Relaxed structures from a DFT study of the etch step (*Ge)(*Si)(*SiH)SiF + HF(g) → (*Si)(*SiH)SiF2 + *GeH (HF breaking the Si-Ge back bond; Ge in place of one of the site's Si neighbours) on Si(100)-(2×1), with one H on each dimer atom

They can include metastable forms and reference structures, such as a clean host or a free molecule. Learned potentials proposed many of the starting structures, and made any amorphous part.

A slab (F2GeH24Si55), relaxed in r2SCAN+rVV10 with the first 32 atoms held:
82
Lattice="10.8715 0 0 0 10.8715 0 0 0 25" pbc="T T F"
H 0.806 0.806 6.005
H 6.239 0.804 6
H 1.912 1.912 6.005
H 7.35 1.914 6
H 3.524 3.524 6.005
H 8.957 3.522 6
H 4.63 4.63 6.005
H 10.068 4.632 6
H 0.804 6.239 6
H 6.242 6.242 6.005
H 7.348 7.348 6.005
H 1.914 7.35 6
H 3.522 8.957 6
H 8.959 8.959 6.005
H 4.632 10.068 6
H 10.066 10.066 6.005
Si 0 0 6.928
Si 5.436 0 6.928
Si 2.718 2.718 6.928
Si 8.154 2.718 6.928
Si 0 5.436 6.928
Si 5.436 5.436 6.928
Si 2.718 8.154 6.928
Si 8.154 8.154 6.928
Si 4.077 1.359 8.287
Si 9.513 1.359 8.287
Si 1.359 4.077 8.287
Si 6.795 4.077 8.287
Si 4.077 6.795 8.287
Si 9.513 6.795 8.287
Si 1.359 9.513 8.287
Si 6.795 9.513 8.287
Si 8.132 0.022 9.644
Si 5.463 2.693 9.643
Si 10.849 2.743 9.644
Si 8.171 5.415 9.642
Si 2.695 5.458 9.644
Si 0.022 8.133 9.642
Si 5.412 8.176 9.645
Si 2.74 10.848 9.641
Si 1.359 1.357 10.917
Si 4.08 4.074 10.916
Si 6.792 6.795 10.923
Si 9.512 9.511 10.92
Si 6.798 1.358 11.087
Si 9.508 4.081 11.078
Si 1.356 6.796 11.08
Si 4.076 9.514 11.082
Si 0.001 -0.001 12.234
Si 2.735 2.703 12.226
Si 5.438 5.425 12.24
Si 8.156 8.151 12.239
Si 8.163 2.718 12.486
Si 10.844 5.46 12.472
Si 2.712 8.157 12.48
Si 5.439 10.866 12.486
Si 9.591 1.278 13.728
Si 4.006 1.425 13.727
Ge 1.408 4.004 13.736
Si 6.734 4.153 13.732
Si 4.164 6.741 13.723
Si 9.433 6.879 13.745
Si 6.874 9.435 13.725
Si 1.279 9.585 13.726
Si 2.219 0.49 14.948
Si 4.956 3.204 14.946
Si 3.271 4.921 14.903
Si 8.658 10.366 14.944
Si 0.501 2.171 14.977
Si 7.652 5.941 14.963
Si 5.955 7.648 14.952
Si 10.363 8.668 14.959
H 2.609 0.102 16.336
H 5.56 8.03 16.339
H 8.275 10.751 16.335
H 0.13 2.542 16.372
H 5.302 2.852 16.355
F 2.815 5.327 16.432
F 0.176 5.533 16.449
H 8.018 5.562 16.357
H 10.741 8.32 16.357
H 1.095 5.491 16.616

A slab (F2GeH24Si55), relaxed in r2SCAN+rVV10 with the first 32 atoms held:
82
Lattice="10.8715 0 0 0 10.8715 0 0 0 25" pbc="T T F"
H 0.806 0.806 6.006
H 6.239 0.804 6
H 1.912 1.912 6.006
H 7.35 1.914 6
H 3.524 3.524 6.006
H 8.957 3.522 6
H 4.63 4.63 6.006
H 10.068 4.632 6
H 0.804 6.239 6
H 6.242 6.242 6.006
H 7.348 7.348 6.006
H 1.914 7.35 6
H 3.522 8.957 6
H 8.959 8.959 6.006
H 4.632 10.068 6
H 10.066 10.066 6.006
Si 0 0 6.928
Si 5.436 0 6.928
Si 2.718 2.718 6.928
Si 8.154 2.718 6.928
Si 0 5.436 6.928
Si 5.436 5.436 6.928
Si 2.718 8.154 6.928
Si 8.154 8.154 6.928
Si 4.077 1.359 8.287
Si 9.513 1.359 8.287
Si 1.359 4.077 8.287
Si 6.795 4.077 8.287
Si 4.077 6.795 8.287
Si 9.513 6.795 8.287
Si 1.359 9.513 8.287
Si 6.795 9.513 8.287
Si 8.131 0.028 9.642
Si 5.462 2.705 9.646
Si 10.855 2.736 9.637
Si 8.145 5.426 9.634
Si 2.699 5.461 9.646
Si 0.035 8.134 9.641
Si 2.75 10.828 9.649
Si 5.411 8.171 9.654
Si 1.37 1.347 10.907
Si 4.092 4.098 10.929
Si 9.526 9.52 10.904
Si 9.476 4.073 11.028
Si 6.771 6.788 10.952
Si 6.793 1.366 11.083
Si 1.371 6.799 11.087
Si 4.074 9.484 11.116
Si 2.746 2.706 12.2
Si 8.159 8.173 12.211
Si 0.018 10.867 12.232
Si 5.424 5.428 12.314
Si 10.788 5.464 12.389
Si 5.432 0.011 12.481
Si 8.175 2.719 12.475
Si 2.729 8.111 12.558
Ge 1.31 3.968 13.601
Si 9.615 1.29 13.72
Si 3.998 1.449 13.726
Si 9.437 6.895 13.699
Si 6.916 9.488 13.689
Si 1.294 9.593 13.74
Si 6.774 4.147 13.75
Si 4.214 6.732 13.876
H 2.283 4.937 14.298
Si 6.045 7.739 14.95
Si 10.37 8.667 14.941
Si 8.684 10.386 14.934
Si 2.218 0.515 14.959
Si 0.504 2.202 14.978
Si 5.09 3.088 15.011
Si 7.687 5.973 14.954
Si 3.966 5.099 15.632
H 2.613 0.14 16.348
H 5.625 2.516 16.283
H 8.101 5.611 16.339
H 5.709 8.172 16.334
H 10.732 8.271 16.332
H 8.285 10.761 16.322
H 0.117 2.617 16.355
F 2.645 5.009 16.531
F 5.019 5.604 16.75
